Relaxed crystal structures

Sc2CrN3 (P-3m1), relaxed in r2SCAN:
{"group": "P-3m1", "cell": {"a": 3.105, "c": 7.481}, "sites": [["Cr", "1a", 0, 0, 0], ["Sc", "2d", "1/3", "2/3", 0.6756], ["N", "2d", "1/3", "2/3", 0.1524], ["N", "1b", 0, 0, 0.5]]}

Sc2MoN3 (P63/mmc), relaxed in r2SCAN:
{"group": "P6_3/mmc", "cell": {"a": 3.055, "c": 15.857}, "sites": [["Mo", "2b", 0, 0, 0.25], ["Sc", "4f", "1/3", "2/3", 0.5803], ["N", "4f", "1/3", "2/3", 0.1714], ["N", "2a", 0, 0, 0]]}

Sc2VON2 (P-3m1), relaxed in r2SCAN:
{"group": "P-3m1", "cell": {"a": 3.129, "c": 7.467}, "sites": [["V", "1a", 0, 0, 0], ["Sc", "2d", "1/3", "2/3", 0.6887], ["N", "2d", "1/3", "2/3", 0.1628], ["O", "1b", 0, 0, 0.5]]}

Sc2VON2 (P21/m), no spin, relaxed in r2SCAN:
{"group": "P2_1/m", "cell": {"a": 5.349, "b": 3.095, "c": 7.459, "beta": 90.25}, "sites": [["Sc", "2e", 0.0797, 0.25, 0.3061], ["Sc", "2e", 0.4178, 0.25, 0.6852], ["V", "2e", 0.7232, 0.25, 0.0001], ["O", "2e", 0.7532, 0.25, 0.4995], ["N", "2e", 0.0874, 0.25, 0.8456], ["N", "2e", 0.4162, 0.25, 0.1634]]}

Sc2VON2 (P3m1), relaxed in r2SCAN:
{"group": "P3m1", "cell": {"a": 3.138, "c": 7.507}, "sites": [["V", "1a", 0, 0, 0], ["N", "1b", "1/3", "2/3", 0.1452], ["Sc", "1c", "2/3", "1/3", 0.3083], ["N", "1a", 0, 0, 0.4971], ["Sc", "1b", "1/3", "2/3", 0.6545], ["O", "1c", "2/3", "1/3", 0.8234]]}

Sc2VON2 (Immm), relaxed in r2SCAN:
{"group": "Immm", "cell": {"a": 3.113, "b": 4.425, "c": 9.251}, "sites": [["V", "2a", 0, 0, 0], ["Sc", "4i", 0, 0, 0.3279], ["O", "2d", 0.5, 0, 0.5], ["N", "4j", 0.5, 0, 0.1667]]}
